Relaxed structures from a DFT study of interstitial H near the interface of amorphous Al2O3 on amorphous InGa3Zn2O8

They can include metastable forms and reference structures, such as a clean host or a free molecule. Learned potentials proposed many of the starting structures, and made any amorphous part.

A periodic cell (Al104Ga60HIn20O316Zn40, charge -1), relaxed in HSE06:
541
Lattice="11 11 0 -11 11 0 0 0 25.3497" pbc="T T T"
Ga -2.663 3.939 0.225
O -3.148 9.369 0.218
O 7.84 9.389 0.18
Ga -2.622 14.925 0.216
O 0.261 9.917 0.262
O 0.237 20.899 0.273
In 2.51 3.86 0.36
In 2.509 14.945 0.377
Zn 3.536 11.796 0.57
O -5.403 7.204 0.691
Zn 7.29 11.248 0.739
Zn -3.48 11.313 0.707
Zn -7.439 11.694 0.679
O 5.891 7.112 0.803
Ga -1.432 9.094 0.944
Ga -5.459 16.159 0.924
Ga 5.534 16.269 0.949
Ga -1.463 20.102 0.923
O 3.683 5.45 1.003
Ga 3.143 7.234 1.024
Ga 3.409 18.352 0.986
O -2.157 5.53 1.134
O 3.675 16.489 1.094
In -0.133 6.172 1.218
O 1.351 7.72 1.171
O -5.257 14.159 1.167
O 5.78 14.225 1.19
O -2.068 16.472 1.158
In -0.062 17.204 1.25
O 1.484 18.723 1.175
O 3.33 10.131 1.504
O -2.01 2.905 1.604
O 2.969 13.362 1.642
O -2.002 13.827 1.564
Zn -0.049 13.889 1.636
O 0.246 0.979 1.711
Zn -0.055 2.882 1.686
O -7.76 10.133 1.747
O 0.349 11.997 1.717
O -8.092 13.31 1.685
Zn -9.605 9.707 1.889
Zn 1.508 9.827 1.867
O -2.034 10.562 2.122
H 5.699 9.195 2.151
O 8.839 10.528 2.185
O -4.742 11.385 2.193
O 0.742 15.494 2.338
O -1.173 18.818 2.313
O 0.647 4.529 2.388
O -1.149 7.809 2.362
O 6.075 11.425 2.351
Ga -4.987 13.132 2.63
Ga 5.649 7.446 2.719
O 3.809 7.703 2.676
O -7.107 7.829 2.75
Ga 6.035 13.223 2.659
O -5.013 16.513 2.733
O -5.034 5.555 2.786
Zn -2.73 6.463 2.797
Zn -2.755 17.302 2.829
Ga 4.45 10.235 2.938
O -3.789 8.051 3.075
Ga -0.732 11.405 3.12
Ga 10.196 11.381 3.118
Zn -2.277 3.726 3.281
Ga -5.417 7.339 3.313
Zn -2.229 14.583 3.295
Ga 2.859 13.053 3.429
O 7.279 7.83 3.481
Ga -7.183 9.919 3.459
O 0.407 9.883 3.526
In -3.73 10.05 3.476
Ga -8.183 13.082 3.491
In 7.264 9.868 3.603
O 0.32 20.859 3.582
O 1.066 6.804 3.904
Ga -0.203 8.111 3.943
O 3.058 11.307 3.869
O -3.728 13.465 3.927
O 7.297 13.522 3.942
O -6.364 13.612 3.861
O 4.642 13.643 3.886
O 0.909 17.749 3.888
Zn -6.184 15.748 3.979
Zn 4.763 15.67 3.959
Ga -0.345 19.091 3.954
Ga 1.263 4.9 4.094
O -8.154 11.398 4.137
Ga 1.247 15.83 4.078
O -1.014 12.882 4.245
O -1.018 1.845 4.26
O -2.309 5.29 4.31
O -2.216 16.158 4.32
Zn 2.761 18.174 4.312
Zn 2.927 7.219 4.391
O -5.603 9.768 4.363
O 5.347 9.915 4.53
O 1.683 2.972 4.581
O 1.771 13.929 4.571
O 3.086 5.166 4.709
O 3.062 16.244 4.668
Zn 1.734 10.48 4.923
O -2.363 10.704 4.914
O -8.053 8.956 5.02
O 8.608 10.699 4.982
O -5.882 7.237 5.138
O 4.819 7.342 5.136
Zn -9.438 10.362 5.091
Ga -2.712 12.539 5.223
Ga 8.303 12.558 5.205
O -0.832 8.064 5.647
O 2.587 8.847 5.634
Ga -5.529 13.523 5.558
Ga 5.47 13.512 5.591
O -5.088 15.325 5.649
O 5.901 15.31 5.645
O -0.954 19.065 5.656
Zn -0.237 2.925 5.815
O 0.524 4.756 5.837
O 0.535 15.7 5.822
Zn -0.308 13.916 5.877
Ga -6.372 8.885 5.957
Ga 4.473 8.968 5.966
O -4.382 12.198 6.085
O 6.649 12.223 6.122
In -3.182 4.999 6.207
In -3.172 16.006 6.196
O -2.219 2.899 6.482
In 2.468 3.946 6.516
Zn 4.823 6.04 6.461
O 0.552 10.417 6.488
O -2.248 13.899 6.476
In 2.434 14.872 6.534
Zn 4.798 16.93 6.463
Zn -0.231 17.36 6.586
Zn -0.248 6.366 6.662
In -1.775 9.623 6.681
In 9.141 9.615 6.739
O -6.961 13.486 6.738
O 0.621 21.333 6.724
O 4.044 13.459 6.76
O -6.383 10.457 6.997
Ga 1.378 8.797 7.145
O 4.538 10.496 7.072
O -3.853 9.176 7.187
O 7.14 9.243 7.313
O 0.985 2.521 7.45
Ga -4.582 10.848 7.37
Ga 6.313 10.861 7.359
O 0.964 13.471 7.439
O -1.846 5.791 7.479
O -1.796 16.754 7.463
O 1.336 18.097 7.486
O 1.254 7.082 7.64
O -4.681 6.024 7.675
Zn -9.453 11.665 7.744
O 3.611 16.112 7.737
O -4.663 17.09 7.659
O 3.671 5.147 7.764
O -6.738 8.051 7.755
Zn 1.477 11.558 7.768
Ga 0.892 19.793 7.805
O 4.207 8.101 7.928
O -2.26 11.364 7.938
O 8.939 11.324 8.088
Ga -6.542 12.937 8.436
Ga 4.465 12.941 8.473
In -2.966 13.265 8.475
In 8.077 13.255 8.466
O -0.85 19.906 8.515
O -1.039 9.16 8.61
O 2.02 9.681 8.635
Ga -7.079 9.791 8.644
O -4.872 12.183 8.698
O 6.163 12.201 8.698
Zn 2.897 17.734 8.706
Zn 2.877 6.75 8.757
In -4.749 7.857 8.751
In 6.175 7.877 8.824
Ga 3.876 9.851 8.763
O -8.892 9.499 8.937
O -7.83 11.743 8.875
Ga -5.57 15.871 8.911
O 3.171 11.813 8.994
O -3.887 15.033 9.03
Ga 5.477 15.859 8.975
O -3.851 4.013 9.095
Ga 0.389 2.769 9.217
Ga 0.356 13.743 9.196
Zn -2.224 16.162 9.226
Zn -2.221 5.193 9.253
O -1.331 3.248 9.53
O -1.357 14.249 9.521
O -5.488 9.688 9.643
Ga -1.408 10.812 9.613
O 0.205 11.88 9.645
O -6.501 14.311 9.649
O 0.298 0.903 9.722
O 5.49 9.736 9.729
O 4.513 14.336 9.665
Ga 9.644 10.962 9.791
O 1.609 14.947 9.833
O 1.631 3.975 9.855
Ga -1.453 7.97 9.931
Ga -1.49 18.937 9.938
O -6.133 6.324 9.97
O 4.905 6.302 9.998
O -3.175 7.297 9.982
O -3.205 18.336 9.997
O -0.882 6.283 10.343
Zn 1.827 11.06 10.321
Zn -9.036 11.052 10.356
O -0.922 17.257 10.36
O -2.736 11.945 10.502
Zn -4.663 11.243 10.551
Zn 6.35 11.275 10.569
O 8.256 12.019 10.576
O 2.12 17.922 10.647
O 2.178 6.917 10.7
Ga 3.107 3.363 10.833
Ga 3.086 14.349 10.819
O -1.19 20.499 11.012
O -1.18 9.473 11.086
In 0.76 5.435 11.175
O 2.905 9.807 11.241
In 0.743 16.408 11.155
O -8.021 9.815 11.383
O -8.527 12.777 11.553
O 2.441 12.77 11.55
In -1.847 13.524 11.639
In -1.847 2.609 11.661
Zn -3.159 17.293 11.745
Zn -3.139 6.332 11.758
Ga 4.434 6.377 11.773
Ga 4.447 17.37 11.767
Ga 2.2 8.3 11.948
Ga 2.212 19.284 11.918
O -0.013 3.561 11.995
O -0.026 14.521 11.976
O 3.559 15.668 12.042
O 3.567 4.674 12.062
O -5.645 12.011 12.066
O 5.341 12.035 12.064
O -2.766 15.427 12.145
O -2.771 4.467 12.169
O -4.913 6.901 12.43
O 6.088 6.888 12.442
Zn 3.671 11.176 12.418
Zn -7.298 11.167 12.545
Ga 1.11 1.569 12.837
O -0.677 1.126 12.854
Ga -1.139 9.088 12.889
O -0.675 12.098 12.88
Ga 1.106 12.544 12.851
Ga -1.134 20.093 12.854
O 3.533 7.51 13.001
O -2.484 7.809 13.039
O 3.507 18.459 12.995
O -2.484 18.833 12.973
O 0.642 19.315 13.009
O 0.662 8.331 13.058
O 0.633 5.654 13.302
O 0.615 16.627 13.277
Ga -4.793 12.848 13.419
Ga 6.198 12.858 13.423
Ga 6.757 8.233 13.545
O -9.002 11.097 13.549
O 2.022 11.059 13.51
Ga -4.247 8.227 13.566
O -2.952 13.091 13.611
O 8.042 13.115 13.627
Al 0.07 4.062 13.708
O -4.983 14.656 13.694
O 6.004 14.666 13.694
Al 0.054 15.033 13.68
Al -3.166 4.083 13.846
O -4.424 10.02 13.803
O 6.592 10.025 13.793
Zn -6.853 15.142 13.783
Al -3.153 15.068 13.828
Zn 4.132 15.147 13.773
O 1.305 2.872 14.092
O 1.298 13.859 14.09
Al 0.729 7.051 14.314
Al 0.715 18.034 14.273
O 9.733 10.028 14.433
O -1.268 10.015 14.478
O -1.438 4.035 14.617
Ga -1.535 11.933 14.606
Ga 9.465 11.953 14.587
O -1.438 15.01 14.611
O -3.485 5.589 14.82
Al -7.244 7.491 14.837
Al 3.778 7.497 14.837
O -3.468 16.589 14.801
O 4.244 5.707 15.033
O 4.229 16.701 15.036
O -5.208 7.604 15.114
O 5.809 7.609 15.109
O -7.608 9.295 15.102
O 3.416 9.295 15.109
Al 2.06 10.469 15.145
O -5.468 12.352 15.125
O 5.544 12.354 15.13
Al -8.96 10.481 15.171
O 2.132 6.779 15.283
Al -4.505 10.834 15.33
Al 6.508 10.837 15.321
O 2.106 17.768 15.262
O -0.645 18.276 15.332
O -0.633 7.272 15.373
O 3.333 3.433 15.513
O 3.326 14.425 15.506
Al -5.102 5.786 15.644
Al -5.083 16.784 15.628
Al -2.203 6.49 15.741
Al -2.204 17.489 15.746
O -0.432 1.911 15.905
Al 1.478 2.522 15.86
Al 2.6 5.124 15.903
O -2.919 11.381 15.917
O 8.098 11.375 15.915
O -0.426 12.897 15.918
Al 1.482 13.511 15.858
Al 2.585 16.118 15.893
Al -1.013 19.994 15.929
Al -1.005 8.986 15.979
O 0.738 9.644 16.035
O 2.33 11.957 16.041
O 0.705 20.66 16.049
O 0.901 4.287 16.14
O -2.697 8.207 16.107
O -8.679 11.971 16.058
O 0.892 15.276 16.142
O -2.688 19.216 16.101
Al -6.168 13.694 16.174
Al 4.831 13.696 16.169
Al -1.124 3.571 16.408
Al -1.113 14.566 16.403
O -5.226 9.797 16.532
O 5.791 9.803 16.528
O -5.131 15.121 16.489
O 5.86 15.122 16.496
Al -4.368 8.208 16.748
Al 6.638 8.21 16.743
Al -6.893 9.355 16.742
Al 4.127 9.36 16.742
O -1.951 5.183 16.946
O -1.943 16.178 16.941
O -2.838 2.873 16.96
O -6.903 7.645 17.008
O 4.125 7.652 17.03
O -2.829 13.872 16.963
O -4.259 6.369 17.192
O -4.238 17.369 17.177
Al -3.615 4.422 17.367
Al -3.61 15.416 17.365
Al -2.948 12.213 17.482
Al 8.058 12.212 17.479
O 2.724 5.316 17.644
O -8.056 10.201 17.633
O 2.973 10.203 17.646
O 2.714 16.311 17.632
O -6.608 12.943 17.666
O 4.404 12.942 17.663
O 1.631 2.534 17.82
Al 1.227 9.618 17.76
O 1.64 13.523 17.808
Al 1.196 20.621 17.782
Al -8.237 12.027 17.924
Al 2.779 12.026 17.916
O -0.729 9.108 18.073
O -0.723 20.113 18.122
O -0.61 3.464 18.226
Al 1.258 4.35 18.231
Al 2.962 6.988 18.169
O 1.494 7.961 18.241
O -0.6 14.461 18.223
Al 1.251 15.347 18.221
Al 2.947 17.981 18.157
O 1.486 18.957 18.237
O -4.375 11.618 18.332
O 6.633 11.614 18.338
O -4.074 8.531 18.475
O 6.929 8.53 18.471
O -1.542 11.811 18.473
O 9.452 11.816 18.49
Al 0.022 12.798 18.537
Al 0.016 1.808 18.558
O 0.203 5.739 18.576
O -10.026 11.203 18.6
O 0.983 11.187 18.586
O 0.201 16.742 18.573
Al -3.662 6.831 18.941
Al -3.664 17.829 18.939
Al -1.443 5.061 18.961
Al -0.156 7.434 18.95
Al -1.44 16.06 18.956
Al -0.163 18.437 18.957
O -3.405 4.782 19.089
O -1.917 6.869 19.096
O -3.411 15.781 19.088
O -1.921 17.863 19.094
Al -5.779 12.545 19.209
Al 5.235 12.552 19.211
Al -1.448 10.242 19.32
Al 9.551 10.249 19.347
Al -4.54 10.057 19.39
Al 6.471 10.058 19.386
O -6.204 9.356 19.629
O 4.821 9.351 19.669
O -7.511 11.924 19.666
O 3.503 11.931 19.665
O 3.546 6.821 19.805
O 3.555 17.811 19.784
O 1.945 4.261 20.043
O 1.943 15.263 20.026
O -4.953 6.439 20.098
O 6.046 6.444 20.101
O -4.966 13.91 20.131
O 6.059 13.905 20.132
O -2.941 10.092 20.205
O 8.052 10.072 20.225
O 0.548 1.888 20.272
O 0.558 12.876 20.25
Al -9.935 11.146 20.484
Al 1.074 11.129 20.462
Al -4.776 15.698 20.518
Al 6.229 15.697 20.518
Al -6.013 7.835 20.626
O -8.824 9.734 20.586
O 2.212 9.736 20.604
O -5.194 11.456 20.616
O 5.809 11.462 20.63
O -1.139 4.702 20.687
O 0.282 7.491 20.669
Al 4.993 7.834 20.664
O -0.466 10.292 20.747
Al -7.149 10.454 20.671
Al 3.881 10.479 20.677
O -1.134 15.696 20.679
O 0.276 18.485 20.675
Al 3.007 5.489 20.803
Al 3.019 16.482 20.787
O -0.479 21.322 20.779
Al 1.379 3.055 21.223
Al 1.39 14.047 21.197
O 4.445 4.614 21.398
O 4.444 15.583 21.366
Al 0.124 5.828 21.533
Al 1.818 8.138 21.536
Al -4.346 12.808 21.469
Al 6.657 12.819 21.486
Al 0.148 16.808 21.522
Al 1.811 19.142 21.529
O -4.666 8.613 21.564
O 6.334 8.59 21.633
O 1.881 6.242 21.928
O -7.325 8.227 21.878
O 3.678 8.177 21.924
Al -3.311 9.588 21.865
Al 7.698 9.568 21.889
O 1.903 17.248 21.913
O -3.741 4.874 22.027
O -2.675 13.344 21.959
O 8.324 13.335 22.005
O -3.742 15.877 22.024
Al -2.061 15.204 22.131
Al -2.056 4.213 22.152
O -8.249 13.445 22.231
O 2.765 13.438 22.202
O -9.909 11.381 22.279
O 1.077 11.38 22.25
O 0.492 3.988 22.398
O 0.526 14.989 22.378
O -7.012 10.94 22.47
O 4 10.935 22.49
Al -0.301 10.169 22.566
Al -6.794 14.367 22.633
Al 4.204 14.373 22.637
Al -0.293 21.174 22.591
O -1.833 9.065 22.694
O -1.813 20.056 22.709
O -1.139 6.048 22.765
O -3.819 11.104 22.828
O -5.305 13.435 22.826
O 5.698 13.449 22.843
O -1.1 17.022 22.77
O 7.182 11.079 22.866
O 0.876 8.819 23.026
Al -8.446 11.825 23.039
Al 2.544 11.828 22.994
O 0.885 19.813 23.035
Al -4.377 5.773 23.423
O -5.947 6.395 23.397
Al -2.491 12.357 23.448
Al -4.343 16.756 23.447
Al -1.707 7.486 23.525
Al -6.729 7.918 23.478
Al 4.241 7.893 23.538
Al -5.552 10.81 23.503
Al 5.455 10.779 23.526
Al 8.497 12.338 23.495
Al -1.649 18.47 23.521
O 5.099 6.41 23.554
O -0.987 11.481 23.843
O 10.018 11.48 23.866
O -1.69 14.768 23.917
O -1.696 3.793 23.95
O -3.377 7.122 24.002
Al 0.072 14.996 24.042
O -3.323 18.107 23.977
Al 0.067 3.975 24.067
O -5.547 9.148 24.116
O 5.42 9.124 24.178
O 4.08 14.448 24.399
O -6.907 14.452 24.388
O 2.11 11.6 24.639
O 2.943 19.038 24.634
O 2.882 7.97 24.658
O -8.874 11.563 24.693
Al -5.242 13.568 24.744
O -4.337 4.585 24.802
Al 1.052 8.406 24.775
O -3.435 12.89 24.849
Al 5.772 13.614 24.756
O -4.295 15.544 24.802
Al 1.101 19.391 24.782
O 5.229 11.846 24.925
O -5.856 11.85 24.89
O 7.567 12.902 24.902
O 0.937 5.152 25.03
O -0.725 7.727 24.979
Al -4.357 8.206 25.046
Al 6.679 8.174 25.007
O 0.535 13.617 25.046
O 0.939 16.176 25.005
O -0.682 18.709 24.987
O 0.559 2.604 25.067
Al 0.406 0.757 25.21
Al 0.406 11.771 25.186
